Relaxed structures from a DFT study of interstitial H near the interface of HfO2/SiO2 on Si0.75Ge0.25(001) strained to Si

They can include metastable forms and reference structures, such as a clean host or a free molecule. Learned potentials proposed many of the starting structures, and made any amorphous part.

A periodic cell (Ge22H5Hf33O130Si100, charge +1), relaxed in r2SCAN:
290
Lattice="10.8885 0 0 0 10.8885 0 1.0626 -0.3853 38.1647" pbc="T T T"
O 2.838 2.766 0.071
O 8.307 8.136 0.124
Si 4.044 3.863 0.221
Si 9.471 9.272 0.204
Si 1.589 1.75 0.321
Si 1.993 7.059 0.295
Si 4.063 9.39 0.274
Si 7.201 6.981 0.4
Si 7.498 1.804 0.485
Si 9.137 3.572 0.481
Ge 2.82 0.057 1.535
Si 0.238 8.138 1.499
Si 8.507 0.052 1.634
Si 5.671 2.773 1.605
Si 3.064 5.506 1.637
Ge 5.581 8.181 1.624
Ge 8.297 5.389 1.73
Ge 0.061 2.754 1.758
Si 4.287 1.374 2.932
Ge 1.55 4.21 2.992
Si 9.802 6.788 2.958
Si 1.514 9.522 2.966
Ge 7.012 9.613 2.965
Si 6.909 4.09 3.13
Si 4.33 6.806 3.106
Si 9.761 1.294 3.17
Ge 8.394 8.158 4.341
Si 5.604 0.04 4.367
Ge 2.924 2.734 4.35
Si 8.338 2.712 4.422
Si 0.194 5.505 4.43
Si 2.904 8.199 4.364
Si 5.643 5.471 4.508
Si 0.251 10.842 4.464
Si 6.968 1.365 5.747
Si 1.558 6.851 5.749
Si 1.581 1.366 5.797
Si 4.25 4.102 5.777
Si 9.726 4.094 5.774
Si 7.034 6.828 5.817
Si 4.277 9.546 5.762
Si 9.732 9.517 5.767
Ge 8.346 -0.001 7.129
Ge 5.603 2.714 7.137
Si 2.957 0.039 7.159
Si 0.2 2.729 7.152
Ge 2.897 5.477 7.153
Si 8.4 5.47 7.164
Ge 11.059 8.145 7.163
Si 5.648 8.191 7.158
Si 9.726 1.365 8.517
Si 1.533 4.101 8.541
Ge 6.989 4.117 8.533
Si 4.306 6.814 8.536
Ge 1.56 9.563 8.535
Si 4.284 1.367 8.578
Si 9.714 6.796 8.592
Si 6.999 9.53 8.555
Si 5.678 0.021 9.925
Si 11.025 -0.002 9.903
Ge 8.347 2.694 9.939
Si 2.938 2.788 9.892
Si 11.085 5.444 9.942
Si 5.62 5.463 9.938
Ge 2.95 8.167 9.946
Si 8.35 8.178 9.938
Si 1.544 1.39 11.124
Si 9.693 4.106 11.274
Si 1.549 6.8 11.322
Si 6.971 6.823 11.283
Si 9.685 9.537 11.346
Si 4.36 9.552 11.278
Si 6.99 1.335 11.385
Si 4.295 4.109 11.351
Ge 2.941 0.091 12.498
Ge 11.054 2.659 12.538
Si 5.642 2.716 12.75
Si 2.961 5.526 12.702
Ge 8.322 5.463 12.683
Ge 5.666 8.183 12.745
Si 11.085 8.174 12.678
Si 8.323 -0.033 12.788
Ge 1.553 4.064 13.898
Si 1.633 9.587 13.881
Si 9.766 1.307 14.047
Si 4.271 1.312 14.063
Si 6.963 4.089 14.148
Si 9.727 6.839 14.07
Si 4.215 6.905 14.185
Ge 7.02 9.518 14.343
Si 2.632 2.478 15.225
Si 10.895 5.203 15.231
Si 0.532 0.169 15.301
Si 8.709 2.965 15.281
Si 5.824 5.749 15.428
Si 3.245 8.767 15.363
Si 5.042 10.41 15.399
Si 8.231 7.82 15.609
O 1.549 1.371 15.774
O 9.796 4.089 15.826
O 7.046 6.734 15.883
H 0.749 5.814 16.357
O 3.112 3.267 16.573
O 8.207 2.168 16.655
O 11.146 10.235 16.711
H 5.278 -0.038 16.807
O 2.461 8.665 16.843
O 5.119 5.388 16.867
O 8.867 8.033 17.124
Si 1.234 9.345 17.677
Si 7.835 2.65 18.122
Si 2.689 3.345 18.119
O 6.651 3.696 18.083
O 9.966 5.854 18.209
O 1.195 4.046 18.269
Si 5.373 4.703 18.287
Si 9.747 7.484 18.365
O 11.2 8.188 18.351
O 2.646 1.872 18.741
O 9.483 3.23 18.669
O 3.944 4.121 18.808
H 10.008 2.418 18.866
Si 10.683 4.579 18.87
O 1.853 10.256 18.868
O 7.449 1.494 19.123
O 5.937 5.643 19.467
Si 1.994 0.753 19.691
O 8.986 7.741 19.795
O 11.364 1.336 20.01
O 6.643 10.076 20.143
Si 7.502 0.538 20.441
O 10.783 4.732 20.435
O 9.105 0.279 20.599
Si 6.407 5.211 20.968
O 2.821 0.577 21.053
Si 10.36 1.045 21.249
O 7.858 4.529 21.152
Si 9.188 8.006 21.392
Hf 5.986 8.801 21.493
O 5.307 4.176 21.596
O 6.417 6.672 21.685
O 10.373 8.96 21.728
O 7.045 1.237 21.803
O 3.254 5.752 21.816
Hf 9.7 4.481 22.046
O 4.138 8.222 21.997
O 10.008 2.437 22.064
O 9.306 6.59 22.233
O 7.861 8.603 22.224
O 2.875 3.137 22.32
O 1.543 7.687 22.308
Si 3.904 4.368 22.352
O 11.03 0.288 22.5
Si 3.012 7.183 22.521
O 5.376 10.287 22.739
Hf 3.139 1.037 22.963
O 11.301 4.824 23.308
Hf 0.691 9.224 23.287
O 2.577 9.949 23.445
Hf 7.585 6.675 23.526
Hf 6.572 0.854 23.712
O 4.901 1.963 23.751
O 1.581 1.822 23.887
O 3.846 4.61 24.005
O 6.484 5.031 23.97
O 8.869 4.866 24.092
Hf 10.432 1.538 24.16
O 8.406 1.98 24.16
O 3.354 7.219 24.194
O 5.878 7.642 24.192
Hf 1.853 3.835 24.341
Hf 4.425 9.211 24.304
O 11.469 7.823 24.819
Hf 10.437 6.031 24.917
O 10.639 10.592 24.894
O 8.752 7.463 24.962
Hf 5.042 5.931 25.142
O 6.212 10.158 25.057
O 3.705 0.338 25.206
Hf 7.493 3.608 25.175
O 11 3.086 25.42
O 1.391 5.481 25.631
O 6.582 1.679 25.705
Hf 4.541 2.198 25.895
O 2.718 3.01 26.054
O 5.585 4.015 26.068
Hf 2.163 7.318 26.18
O 3.718 8.776 26.197
O 6.71 6.267 26.467
O 3.767 6.028 26.662
O 8.597 9.77 26.685
O 9.796 5.987 26.779
Hf 6.809 -0.255 26.933
O 1.451 0.774 26.998
Hf 8.3 7.59 26.964
O 1.279 9.116 27.029
Hf 10.516 10.414 26.961
O 7.998 3.757 27.056
Hf 3.01 10.472 27.077
O 9.918 1.452 27.171
Hf 0.938 2.713 27.331
O 4.694 0.873 27.503
O 6.498 8.8 27.715
Hf 6.513 4.914 28.05
O 1.955 6.905 28.231
O 9.971 7.944 28.185
O 7.267 1.129 28.347
O 10.388 3.908 28.36
Hf 8.877 2.487 28.538
O 2.247 3.784 28.474
O 4.912 3.652 28.583
Hf 3.381 5.465 28.655
O 8.02 6.175 28.704
Hf 9.952 5.845 28.928
O 5.229 6.375 29.001
O 2.762 9.727 29.03
O 10.617 10.333 29.03
Hf 0.832 8.507 29.145
Hf 5.601 1.879 29.366
O 0.922 1.863 29.49
O 7.303 3.47 29.553
Hf 5.765 8.317 29.553
O 5.416 10.476 29.806
O 3.731 1.504 30.041
O 11.075 6.926 30.269
O 9.279 1.879 30.425
Hf 2.353 2.961 30.361
O 2.911 5.099 30.534
O 7.382 8.191 30.524
Hf 10.899 0.485 30.748
Hf 3.617 10.36 30.68
O 9.535 4.669 30.885
O 4.398 8.463 31.039
O 0.901 9.356 31.046
O 5.845 2.508 31.387
Hf 7.926 3.242 31.556
O 1.944 0.855 31.746
O 1.046 3.683 31.801
Si 10.57 4.501 32.109
Si 7.706 8.393 32.096
O 3.492 3.369 32.226
O 7.064 4.926 32.218
Hf 11.158 7.863 32.312
O 9.874 0.092 32.429
O 2.387 7.205 32.412
O 9.167 7.829 32.358
O 7.458 9.943 32.457
Hf 2.51 5.177 32.62
Si 4.827 2.594 32.666
O 7.793 1.696 32.772
O 11.228 5.807 32.779
O 3.201 9.83 32.845
O 6.489 7.584 32.907
O 4.26 1.102 33.017
Si 8.398 0.238 33.073
Si 2.742 0.47 33.139
O 4.713 5.935 33.089
Hf 4.045 7.944 33.124
O 9.738 3.58 33.197
Si 6.363 5.93 33.24
O 5.435 3.311 33.997
O 11.187 8.72 34.092
O 1.915 0.775 34.452
O 2.43 5.179 34.575
O 7.174 5.828 34.65
O 8.25 0.054 34.694
Si 9.963 3.424 34.865
O 3.403 7.591 34.971
O 11.493 2.877 35.192
O 8.771 2.496 35.398
O 9.627 4.905 35.401
O 9.246 7.461 35.388
O 3.476 2.535 35.465
Si 5.103 2.788 35.527
Si 10.744 8.13 35.523
Si 1.942 1.957 35.575
Si 8.477 6.051 35.608
Si 2.425 6.43 35.601
Si 7.791 1.228 35.706
O 6.178 1.552 35.655
O 11.806 6.962 35.871
O 5.437 3.782 36.777
O 10.807 9.202 36.771
O 1.846 1.267 37.036
O 2.831 5.853 37.067
O 7.865 5.97 37.109
O 8.116 0.763 37.208
H 5.779 9.578 37.233
H 10.696 3.622 37.327
O 4.01 7.906 37.965

A periodic cell (Ge22H5Hf33O130Si100, charge +1), relaxed in r2SCAN:
290
Lattice="10.8885 0 0 0 10.8885 0 1.0626 -0.3853 38.1647" pbc="T T T"
O 2.855 2.773 0.063
O 8.319 8.139 0.109
Si 4.059 3.87 0.225
Si 9.482 9.276 0.204
Si 1.608 1.756 0.324
Si 2.005 7.065 0.305
Si 4.074 9.394 0.28
Si 7.213 6.984 0.39
Si 7.512 1.807 0.491
Si 9.15 3.575 0.485
Ge 2.833 0.062 1.542
Si 0.246 8.143 1.504
Si 8.518 0.053 1.638
Si 5.682 2.776 1.609
Si 3.077 5.509 1.642
Ge 5.595 8.181 1.622
Ge 8.307 5.395 1.729
Ge 0.076 2.757 1.76
Si 4.297 1.38 2.94
Ge 1.561 4.213 2.998
Si 9.809 6.793 2.963
Si 1.523 9.528 2.971
Ge 7.022 9.614 2.968
Si 6.92 4.096 3.132
Si 4.343 6.811 3.109
Si 9.772 1.297 3.173
Ge 8.402 8.162 4.349
Si 5.615 0.042 4.372
Ge 2.934 2.738 4.36
Si 8.349 2.716 4.425
Si 0.203 5.509 4.434
Si 2.915 8.203 4.368
Si 0.259 -0.042 4.471
Si 5.653 5.475 4.514
Si 1.588 1.37 5.805
Si 6.977 1.37 5.752
Si 4.259 4.108 5.787
Si 9.735 4.098 5.779
Si 7.041 6.833 5.826
Si 1.568 6.856 5.754
Si 9.74 9.522 5.776
Si 4.285 9.551 5.768
Ge 8.352 0.005 7.138
Ge 5.612 2.718 7.145
Si 2.964 0.043 7.167
Si 0.207 2.733 7.161
Ge 2.903 5.483 7.163
Si 8.409 5.473 7.171
Ge 11.068 8.148 7.17
Si 5.653 8.196 7.167
Si 9.732 1.372 8.529
Ge 6.998 4.12 8.542
Si 4.311 6.821 8.547
Ge 1.565 9.569 8.543
Si 4.29 1.372 8.587
Si 1.539 4.105 8.551
Si 9.723 6.798 8.6
Si 7.002 9.538 8.564
Si 5.682 0.029 9.938
Si 11.031 0.003 9.914
Si 2.942 2.79 9.903
Si 5.626 5.466 9.944
Si 8.357 8.184 9.94
Ge 8.354 2.7 9.956
Si 11.089 5.444 9.955
Ge 2.952 8.174 9.959
Si 1.544 1.398 11.141
Si 9.698 4.109 11.299
Si 1.552 6.802 11.333
Si 6.982 6.827 11.282
Si 4.358 9.563 11.292
Si 6.992 1.345 11.402
Si 4.304 4.108 11.358
Si 9.687 9.543 11.353
Ge 2.942 0.106 12.521
Ge 11.054 2.656 12.568
Si 2.969 5.522 12.704
Ge 8.32 5.473 12.698
Ge 5.674 8.185 12.737
Si 11.077 8.172 12.685
Si 8.326 -0.027 12.8
Si 5.65 2.73 12.774
Ge 1.562 4.073 13.911
Si 1.627 9.582 13.882
Si 4.274 1.329 14.091
Si 9.751 1.31 14.081
Si 9.721 6.846 14.089
Si 6.973 4.106 14.175
Si 4.241 6.895 14.174
Ge 7.014 9.518 14.34
Si 10.908 5.217 15.243
Si 0.529 0.161 15.311
Si 2.625 2.488 15.256
Si 8.704 2.976 15.328
Si 3.259 8.743 15.325
Si 5.038 10.405 15.402
Si 5.824 5.756 15.473
Si 8.218 7.838 15.624
O 1.546 1.363 15.757
O 9.818 4.096 15.82
O 7.04 6.75 15.945
H 0.79 5.83 16.347
O 8.16 2.22 16.681
O 3.033 3.219 16.655
H 5.27 -0.072 16.819
O 2.467 8.581 16.802
O 11.205 10.267 16.767
O 5.06 5.395 16.882
O 8.882 8.146 17.11
Si 1.296 9.304 17.655
O 6.431 3.561 18.083
O 9.949 5.939 18.096
Si 7.823 2.745 18.168
Si 2.517 3.381 18.169
O 1.004 3.999 18.252
Si 5.254 4.651 18.292
Si 9.749 7.529 18.338
O 11.208 8.246 18.391
O 9.19 3.49 18.69
O 3.777 4.184 18.832
Si 10.441 4.557 18.802
O 2.036 10.203 18.814
O 2.473 1.927 18.893
O 7.423 1.498 19.098
H 10.723 0.597 19.256
O 5.871 5.582 19.47
Si 2.077 0.634 19.721
O 8.983 7.78 19.775
O 11.25 0.851 20.035
O 6.495 10.093 20.109
O 10.685 4.912 20.349
Si 7.38 0.548 20.385
O 8.962 0.165 20.612
Si 6.325 5.198 20.98
O 2.739 0.53 21.149
O 7.783 4.59 21.272
Si 10.118 0.98 21.368
Si 9.187 8.035 21.367
Hf 5.939 8.783 21.458
O 5.236 4.146 21.613
O 9.921 2.521 21.691
O 6.313 6.674 21.681
O 10.373 9.002 21.707
O 6.965 1.247 21.772
O 3.197 5.723 21.858
Hf 9.704 4.489 21.952
O 4.087 8.219 22.072
O 9.312 6.632 22.233
O 7.822 8.603 22.169
O 2.811 3.105 22.402
Si 3.851 4.338 22.393
O 1.489 7.663 22.358
Si 2.956 7.155 22.554
O 10.699 0.347 22.712
O 5.353 10.261 22.725
Hf 3.064 1.026 23.081
O 11.266 4.781 23.312
Hf 11.51 9.212 23.333
Hf 7.574 6.627 23.464
O 2.495 9.936 23.47
Hf 6.547 0.832 23.673
O 4.878 1.945 23.754
O 1.452 1.784 23.948
O 3.819 4.578 24.046
O 6.459 5 23.966
O 8.461 1.953 24.124
O 8.849 4.865 24.092
O 3.327 7.182 24.222
O 5.868 7.607 24.203
Hf 4.405 9.156 24.259
Hf 1.798 3.813 24.367
Hf 10.391 1.43 24.578
O 11.45 7.783 24.837
Hf 10.424 6.001 24.911
O 8.722 7.418 24.94
O 6.135 10.151 25.035
O 10.699 10.403 25.017
Hf 7.505 3.596 25.135
Hf 5.039 5.91 25.146
O 3.633 0.367 25.182
O 11.005 3.153 25.541
O 1.395 5.471 25.629
O 6.598 1.662 25.659
Hf 4.556 2.2 25.881
O 2.724 2.974 26.077
O 5.602 3.997 26.086
Hf 2.164 7.299 26.178
O 3.708 8.784 26.169
O 6.707 6.241 26.477
O 8.499 9.738 26.598
O 3.776 6.021 26.681
O 9.822 6.002 26.804
O 9.823 1.341 26.946
Hf 8.275 7.581 26.927
Hf 6.726 10.601 26.906
O 1.385 0.744 26.999
O 8.024 3.732 27.022
O 1.314 9.084 27.046
Hf 10.43 10.21 27.034
Hf 2.97 10.47 27.044
Hf 1.01 2.693 27.389
O 4.699 0.848 27.471
O 6.464 8.766 27.706
Hf 6.539 4.884 28.041
O 9.995 8.135 28.035
O 7.259 1.08 28.319
O 1.975 6.899 28.256
Hf 8.877 2.39 28.445
O 10.384 3.837 28.352
O 2.287 3.8 28.491
O 4.94 3.64 28.603
Hf 3.418 5.483 28.672
O 8.056 6.175 28.697
Hf 9.964 5.773 28.896
O 5.272 6.353 29.018
O 2.771 9.735 29.019
Hf 0.866 8.506 29.145
O 10.646 10.377 29.07
Hf 5.62 1.854 29.365
O 0.973 1.872 29.489
O 7.36 3.427 29.505
Hf 5.788 8.305 29.56
O 5.431 10.468 29.805
O 3.755 1.495 30.036
O 11.011 6.946 30.204
O 9.308 1.848 30.362
Hf 2.403 2.97 30.378
O 2.925 5.106 30.547
O 7.422 8.206 30.51
Hf 3.626 10.349 30.673
Hf 10.935 0.507 30.767
O 9.583 4.639 30.865
O 4.402 8.449 31.025
O 0.948 9.344 31.048
O 5.88 2.506 31.37
Hf 7.969 3.231 31.513
O 1.99 0.853 31.75
O 1.084 3.66 31.818
Si 10.606 4.485 32.102
Si 7.736 8.392 32.086
O 3.54 3.372 32.223
O 7.092 4.912 32.185
Hf 11.181 7.866 32.316
O 9.905 0.094 32.435
O 2.412 7.205 32.418
O 9.192 7.824 32.358
O 7.488 9.939 32.457
Hf 2.548 5.177 32.633
O 7.833 1.695 32.737
Si 4.875 2.596 32.665
O 11.262 5.807 32.742
O 3.248 9.831 32.847
O 6.513 7.572 32.878
O 4.307 1.107 33.02
Si 8.424 0.239 33.07
Si 2.792 0.472 33.144
O 4.741 5.927 33.078
Hf 4.075 7.94 33.125
O 9.766 3.579 33.19
Si 6.396 5.915 33.215
O 5.475 3.319 33.995
O 11.205 8.725 34.085
O 1.955 0.776 34.45
O 2.448 5.182 34.583
O 7.211 5.82 34.622
O 8.266 0.066 34.688
Si 9.99 3.425 34.862
O 3.434 7.586 34.967
O 11.519 2.874 35.182
O 8.79 2.502 35.388
O 9.658 4.91 35.389
O 9.269 7.463 35.374
O 3.502 2.547 35.454
Si 5.129 2.798 35.528
Si 10.762 8.137 35.522
Si 1.972 1.961 35.574
Si 8.504 6.051 35.597
Si 2.447 6.434 35.608
Si 7.812 1.236 35.709
O 6.201 1.559 35.653
O 11.83 6.973 35.861
O 5.458 3.791 36.778
O 10.822 9.208 36.767
O 1.872 1.271 37.032
O 2.845 5.859 37.073
O 7.884 5.973 37.093
O 8.14 0.77 37.206
H 5.785 9.582 37.235
H 10.701 3.617 37.324
O 4.019 7.913 37.967

A periodic cell (Ge22H5Hf33O130Si100, charge -1), relaxed in r2SCAN:
290
Lattice="10.8885 0 0 0 10.8885 0 1.0626 -0.3853 38.1647" pbc="T T T"
O 2.869 2.76 0.094
O 8.338 8.129 0.141
Si 4.072 3.862 0.224
Si 9.501 9.268 0.203
Si 1.618 1.746 0.338
Si 2.025 7.054 0.294
Si 4.101 9.384 0.282
Si 7.229 6.976 0.41
Si 7.529 1.8 0.489
Si 9.175 3.568 0.49
Ge 2.86 0.053 1.544
Si 0.275 8.138 1.499
Si 8.545 0.051 1.638
Si 5.707 2.777 1.609
Si 3.099 5.506 1.641
Ge 5.619 8.181 1.639
Ge 8.336 5.386 1.736
Ge 0.097 2.755 1.776
Si 4.33 1.373 2.939
Ge 1.593 4.21 3.005
Si 9.844 6.787 2.962
Si 1.554 9.517 2.971
Ge 7.055 9.613 2.975
Si 6.95 4.088 3.137
Si 4.367 6.803 3.113
Si 9.798 1.289 3.18
Si 5.65 0.042 4.377
Ge 2.972 2.734 4.361
Si 8.38 2.711 4.43
Si 0.238 5.509 4.439
Si 2.947 8.197 4.372
Ge 8.442 8.158 4.35
Si 5.688 5.471 4.514
Si 0.296 10.839 4.469
Si 1.628 1.361 5.802
Si 7.014 1.367 5.759
Si 4.301 4.103 5.788
Si 9.773 4.093 5.78
Si 7.082 6.826 5.822
Si 1.606 6.852 5.761
Si 4.324 9.545 5.769
Si 9.783 9.516 5.778
Ge 8.401 0.004 7.138
Si 3.006 0.038 7.168
Si 0.251 2.727 7.156
Ge 5.656 2.719 7.153
Ge 2.949 5.479 7.163
Si 8.451 5.47 7.172
Ge 0.225 8.149 7.178
Si 5.699 8.191 7.162
Si 9.784 1.368 8.531
Si 1.59 4.094 8.543
Si 4.363 6.817 8.546
Si 4.333 1.369 8.586
Ge 7.05 4.117 8.551
Si 9.769 6.793 8.6
Si 7.053 9.532 8.555
Ge 1.615 9.567 8.554
Si 5.736 0.026 9.923
Si 11.086 0.007 9.924
Si 2.987 2.785 9.907
Si 11.145 5.433 9.941
Si 5.677 5.465 9.949
Si 8.408 8.184 9.937
Ge 8.417 2.7 9.961
Ge 3.013 8.171 9.962
Si 1.598 1.399 11.162
Si 9.774 4.104 11.303
Si 1.613 6.781 11.317
Si 7.036 6.831 11.281
Si 4.422 9.57 11.287
Si 7.048 1.335 11.386
Si 4.352 4.104 11.359
Si 9.743 9.538 11.352
Ge 3.013 0.106 12.527
Ge 11.122 2.663 12.604
Si 3.021 5.517 12.713
Ge 8.398 5.482 12.68
Ge 5.736 8.197 12.737
Si 11.151 8.157 12.658
Si 8.381 -0.023 12.794
Si 5.709 2.717 12.753
Si 1.699 9.555 13.853
Ge 1.642 4.071 13.963
Si 4.346 1.333 14.099
Si 9.803 1.299 14.09
Si 7.048 4.096 14.119
Si 9.805 6.849 14.075
Si 4.294 6.911 14.162
Ge 7.081 9.526 14.346
Si 0.576 0.1 15.282
Si 2.704 2.47 15.309
Si 8.738 2.965 15.328
Si 10.957 5.214 15.262
Si 5.917 5.756 15.389
Si 3.299 8.741 15.36
Si 5.096 10.399 15.407
O 1.624 1.298 15.602
Si 8.318 7.848 15.617
O 9.847 4.097 15.794
O 7.14 6.746 15.823
H 0.8 5.847 16.376
O 8.125 2.234 16.649
O 3.09 3.123 16.73
O 11.24 10.145 16.663
H 5.346 -0.066 16.814
O 5.209 5.41 16.803
O 2.519 8.585 16.816
O 8.92 8.083 17.124
Si 1.331 9.319 17.701
H 1.277 1.267 18.014
O 6.423 3.536 18.106
Si 7.829 2.724 18.168
O 1.07 4.026 18.238
O 10 5.896 18.164
Si 2.619 3.446 18.26
Si 5.328 4.724 18.255
Si 9.801 7.49 18.371
O 11.25 8.195 18.366
O 9.198 3.477 18.639
O 3.794 4.496 18.716
Si 10.49 4.48 18.816
O 2.01 10.183 18.868
O 7.467 1.468 19.091
O 2.884 2.229 19.263
Si 1.842 0.914 19.374
O 6.003 5.637 19.416
O 9.008 7.747 19.792
O 11.274 1.351 20.075
O 6.58 10.082 20.134
Si 7.443 0.557 20.415
O 10.685 4.72 20.393
O 9.004 0.222 20.726
O 2.605 0.551 20.942
Si 6.357 5.199 20.942
O 7.787 4.526 21.237
Si 10.292 1.032 21.254
Si 9.158 7.989 21.395
O 5.226 4.175 21.535
Hf 5.941 8.788 21.456
O 6.326 6.651 21.682
O 6.92 1.281 21.757
O 3.202 5.777 21.814
O 10.324 8.941 21.782
Hf 9.668 4.454 21.994
O 9.934 2.416 22.12
O 4.097 8.235 22.058
O 9.268 6.573 22.246
O 7.802 8.561 22.197
O 2.789 3.172 22.286
Si 3.841 4.379 22.315
O 1.5 7.698 22.34
O 10.946 0.272 22.535
Si 2.965 7.191 22.543
Hf 3.004 1.039 22.709
O 5.365 10.25 22.723
O 11.246 4.82 23.304
Hf 0.66 9.25 23.299
Hf 7.524 6.63 23.496
O 2.553 9.986 23.459
Hf 6.5 0.856 23.652
O 4.795 1.898 23.717
O 1.523 1.822 23.838
O 3.802 4.591 23.982
O 6.418 4.991 23.98
Hf 10.378 1.534 24.135
O 8.81 4.856 24.123
O 8.34 1.96 24.175
O 3.298 7.203 24.219
O 5.83 7.599 24.218
Hf 1.806 3.809 24.297
Hf 4.381 9.219 24.303
O 11.419 7.834 24.84
Hf 10.393 6.03 24.88
O 8.685 7.448 24.947
O 10.621 10.597 24.925
O 6.204 10.135 25.027
Hf 4.985 5.908 25.14
Hf 7.445 3.591 25.172
O 3.719 0.251 25.323
O 10.962 3.067 25.419
O 1.335 5.47 25.618
O 6.506 1.66 25.685
Hf 4.469 2.151 25.826
O 2.661 2.998 26.037
O 5.532 3.988 26.102
Hf 2.112 7.3 26.174
O 3.679 8.728 26.221
O 6.66 6.257 26.486
O 3.711 5.991 26.674
O 8.577 9.758 26.686
O 9.749 5.988 26.765
Hf 6.794 -0.25 26.883
Hf 8.262 7.572 26.934
Hf 10.499 10.404 26.957
O 1.439 0.76 27.052
O 7.954 3.735 27.066
O 1.251 9.104 27.059
Hf 3.002 10.442 27.105
O 9.901 1.44 27.194
Hf 0.912 2.703 27.295
O 4.652 0.921 27.55
O 6.46 8.819 27.712
Hf 6.469 4.901 28.044
O 1.889 6.872 28.241
O 9.937 7.929 28.188
O 7.236 1.122 28.333
O 10.358 3.898 28.36
Hf 8.845 2.48 28.53
O 2.212 3.766 28.48
O 4.865 3.687 28.66
Hf 3.346 5.455 28.653
O 7.988 6.149 28.711
Hf 9.923 5.841 28.896
O 5.184 6.392 29.007
Hf 11.686 8.491 29.149
O 2.745 9.671 29.074
O 10.586 10.316 29.051
Hf 5.559 1.869 29.336
O 0.888 1.854 29.54
Hf 5.745 8.32 29.543
O 7.266 3.448 29.56
O 5.384 10.465 29.825
O 3.702 1.485 30.077
O 11.023 6.916 30.287
O 9.232 1.852 30.434
Hf 2.333 2.95 30.356
O 2.861 5.099 30.548
O 7.361 8.189 30.531
Hf 3.593 10.343 30.699
Hf 10.868 0.471 30.752
O 9.51 4.63 30.907
O 4.403 8.452 31.073
O 0.874 9.337 31.064
O 5.828 2.478 31.399
Hf 7.895 3.214 31.542
O 1.922 0.822 31.782
O 1.035 3.659 31.825
Si 10.552 4.471 32.12
Si 7.684 8.39 32.099
O 3.482 3.363 32.237
O 7.059 4.907 32.239
Hf 11.133 7.838 32.298
O 2.369 7.188 32.425
O 9.142 7.83 32.383
O 9.856 0.085 32.456
O 7.434 9.938 32.476
Hf 2.483 5.158 32.614
Si 4.811 2.578 32.671
O 7.777 1.694 32.809
O 11.207 5.783 32.788
O 6.481 7.571 32.923
O 3.198 9.812 32.882
Si 8.38 0.232 33.086
O 4.238 1.099 33.059
O 4.71 5.918 33.111
Hf 4.036 7.923 33.115
Si 2.728 0.449 33.162
O 9.744 3.555 33.23
Si 6.359 5.918 33.25
O 5.426 3.295 34.007
O 11.191 8.693 34.096
O 1.914 0.756 34.489
O 2.418 5.166 34.586
O 8.238 0.04 34.713
O 7.175 5.82 34.666
Si 9.967 3.41 34.883
O 3.402 7.584 34.986
O 11.495 2.862 35.231
O 8.78 2.482 35.437
O 9.627 4.889 35.432
O 9.253 7.448 35.412
O 3.477 2.53 35.5
Si 5.104 2.781 35.532
Si 10.755 8.113 35.525
Si 1.947 1.945 35.597
Si 8.48 6.038 35.618
Si 2.429 6.419 35.602
Si 7.792 1.217 35.721
O 6.181 1.548 35.686
O 11.812 6.949 35.905
O 5.447 3.782 36.781
O 10.819 9.197 36.771
O 1.862 1.258 37.066
O 2.852 5.847 37.073
O 7.873 5.968 37.126
O 8.122 0.748 37.227
H 5.819 9.569 37.241
H 10.745 3.627 37.344
O 4.053 7.898 37.974
